Relaxed surfaces of Cu2ZnSiSe3S (Cm)

Miller indices refer to the conventional cell with roughly a = 7.7 Å, b = 7.8 Å, c = 6.7 Å, beta = 124.9°. A slab's termination, or an adsorbate's site, needn't be the most stable one. Unless it was free, the lattice is the bulk crystal's, which may come from another functional.

A (001) slab (6 Cu, 3 S, 9 Se, 3 Si and 3 Zn atoms), relaxed in r2SCAN with the first 11 atoms held:
24
Lattice="5.4446 0 0 -0.0425 5.4445 0 0 0 30.542" pbc="T T F"
Se 5.332 5.374 11.279
Cu 4.018 1.472 12.537
Cu 1.44 4.029 12.537
Se 2.678 0.096 13.981
Se 0.075 2.678 13.981
Si 1.351 1.361 15.371
Zn 4.118 4.15 15.378
S 0.125 0.126 16.668
Se 2.657 2.678 16.746
Cu 4.21 1.334 18.005
Cu 1.301 4.22 18.005
Cu 4.078 1.327 8.207
Se 0.059 2.994 8.462
Se 2.58 5.133 8.462
Zn 1.39 1.384 9.85
Si 4.03 4.049 9.905
S 2.806 2.798 11.196
Se 5.398 2.836 19.444
Se 2.805 5.441 19.447
Si 4.065 4.103 20.843
Zn 1.409 1.429 20.894
S 2.712 3.03 22.145
Se 0.057 5.222 22.298
Cu 4.093 1.46 22.435

A (010) slab (6 Cu, 3 S, 9 Se, 3 Si and 3 Zn atoms), relaxed in r2SCAN:
24
Lattice="6.6569 0 0 -2.2814 6.2992 0 0 0 25.5365" pbc="T T F"
Se 2.446 0.695 6.872
Cu 0.427 0.378 7.777
Se 1.245 3.93 8.677
Si 0.978 6.236 8.778
S 5.348 0.706 8.948
Zn -0.783 2.922 9.4
Cu 6.63 0.029 10.68
Se 2.257 0.703 10.732
Cu 1.943 3.114 10.816
Se 4.324 3.902 10.953
Se 5.639 0.83 12.768
Si 5.513 3.14 12.768
S 0.944 3.769 12.768
Zn 1.062 6.157 12.768
Se 4.324 3.902 14.583
Cu 1.943 3.114 14.721
Se 2.257 0.703 14.805
Cu 6.63 0.029 14.856
Zn -0.783 2.922 16.137
S 5.348 0.706 16.589
Si 0.978 6.236 16.759
Se 1.245 3.93 16.86
Cu 0.427 0.378 17.76
Se 2.446 0.695 18.664

A (001) slab (6 Cu, 3 S, 9 Se, 3 Si and 3 Zn atoms), relaxed in r2SCAN with the first 8 atoms held:
24
Lattice="5.4446 0 0 -0.0425 5.4445 0 0 0 29.0978" pbc="T T F"
Se 5.353 2.792 12.537
Se 2.75 5.374 12.537
Zn 1.391 1.401 13.934
Si 4.026 4.057 13.927
S 2.8 2.822 15.224
Se 5.332 5.374 15.302
Cu 4.018 1.472 16.561
Cu 1.44 4.029 16.561
Se 2.597 0.066 7.041
Se 0.046 2.597 7.041
Zn 4.06 4.092 8.342
Si 1.305 1.315 8.397
S 0.071 0.072 9.746
Se 2.612 2.632 9.836
Cu 4.152 1.28 11.028
Cu 1.248 4.162 11.028
Se 2.698 0.08 18.043
Se 0.059 2.698 18.043
Si 1.394 1.405 19.408
Zn 4.11 4.142 19.435
S 0.108 0.109 20.75
Se 2.752 2.774 21.023
Cu 4.249 1.36 21.803
Cu 1.327 4.26 21.803

A (001) slab (6 Cu, 3 S, 9 Se, 3 Si and 3 Zn atoms), relaxed in r2SCAN with the first 8 atoms held:
24
Lattice="5.4446 0 0 -0.0425 5.4445 0 0 0 29.0978" pbc="T T F"
Se 5.353 2.792 12.537
Se 2.75 5.374 12.537
Zn 1.391 1.401 13.934
Si 4.026 4.057 13.927
S 2.8 2.822 15.224
Se 5.332 5.374 15.302
Cu 4.018 1.472 16.561
Cu 1.44 4.029 16.561
Se 2.601 0.068 7.049
Se 0.048 2.602 7.049
Si 1.306 1.316 8.404
Zn 4.061 4.093 8.353
S 0.07 0.071 9.749
Se 2.614 2.634 9.841
Cu 4.155 1.281 11.053
Cu 1.248 4.165 11.053
Se 2.747 0.035 18.003
Se 0.014 2.747 18.003
Si 1.556 1.568 19.319
Zn 4.025 4.057 19.69
S 0.244 0.246 20.452
Cu 4.287 1.662 21.246
Cu 1.629 4.3 21.246
Se 3.544 3.572 22.111

A (221) slab (12 Cu, 6 S, 18 Se, 6 Si and 6 Zn atoms), relaxed in r2SCAN with the first 16 atoms held:
48
Lattice="5.4446 0 0 0.1374 15.3944 0 0 0 23.9641" pbc="T T F"
Cu 4.295 14.492 10.937
Se 2.792 1.075 10.994
Si 4.068 2.989 11.037
Se 2.742 12.652 11.006
S 2.842 4.779 11.072
Cu 4.06 6.679 11.054
Se 2.72 8.673 11.093
Zn 4.203 10.644 11.089
Se 5.374 3.039 12.94
Cu 1.483 4.879 12.871
Se 0.117 6.856 12.928
Zn 1.391 1.031 13.023
Si 1.393 8.77 12.97
S 0.167 10.56 13.005
Cu 1.386 12.46 12.988
Se 5.49 14.455 13.027
Se 2.662 1.108 6.78
S 2.95 8.741 6.9
Se 2.646 5.115 7.092
Se 2.652 12.609 7.165
Cu 3.559 3.034 7.669
Cu 3.785 10.614 7.706
Zn 3.875 14.679 7.751
Si 3.545 7.019 7.904
Cu 1.791 8.665 8.845
Cu 1.577 0.876 8.867
Se 5.463 6.921 9.091
Se 0.235 10.635 9.08
Si 1.447 12.615 9.076
Se 5.381 2.814 9.17
Zn 1.385 4.739 9.161
S 0.283 14.443 9.173
Se 2.962 12.581 14.839
S 2.893 1.037 14.906
Zn 4.037 6.903 14.894
Se 2.689 8.899 14.857
Si 4.15 14.557 14.923
Se 2.696 4.747 14.952
Cu 4.586 10.661 15.055
Cu 4.383 2.928 15.156
Cu 1.11 1.024 16.204
Si 0.787 4.747 16.157
Cu 0.823 8.585 16.331
Zn 1.019 12.374 16.329
S 5.407 6.578 16.782
Se 5.381 14.542 16.826
Se 0.142 2.92 17.229
Se 5.407 10.514 17.264

A (111) slab (8 Cu, 4 S, 12 Se, 4 Si and 4 Zn atoms), relaxed in r2SCAN with the first 12 atoms held:
32
Lattice="5.4446 0 0 -2.6323 9.8059 0 0 0 25.8368" pbc="T T F"
S 2.885 8.999 10.912
Cu 1.291 1.059 11.27
Se -0.05 3.007 11.701
Zn 1.433 4.94 12.086
Se -0.028 6.925 12.401
Cu 1.525 8.742 12.696
Se 2.792 0.863 13.141
Si 4.068 2.731 13.56
S 2.842 4.48 13.948
Cu -1.384 6.346 14.305
Se 2.72 8.293 14.737
Zn 1.391 0.42 15.121
Se -0.059 0.297 7.135
S 0.176 3.905 7.624
Si 0.793 2.006 8.194
Se -0.16 7.578 8.564
Cu 1.043 5.565 8.77
Zn 1.419 9.36 9.021
Se 2.68 1.723 9.406
Cu 4.448 3.465 9.501
Se 2.92 5.344 10.129
Si -1.305 7.28 10.502
Se 0.019 2.473 15.389
Cu 1.849 4.173 15.99
Se 0.166 6.099 16.151
Si 1.344 8.037 16.58
S 2.895 0.099 16.926
Cu 3.701 2.234 16.898
Zn 3.674 5.674 17.598
Cu -1.34 8.979 17.958
Se 2.577 3.72 18.206
Se 2.43 7.627 18.563
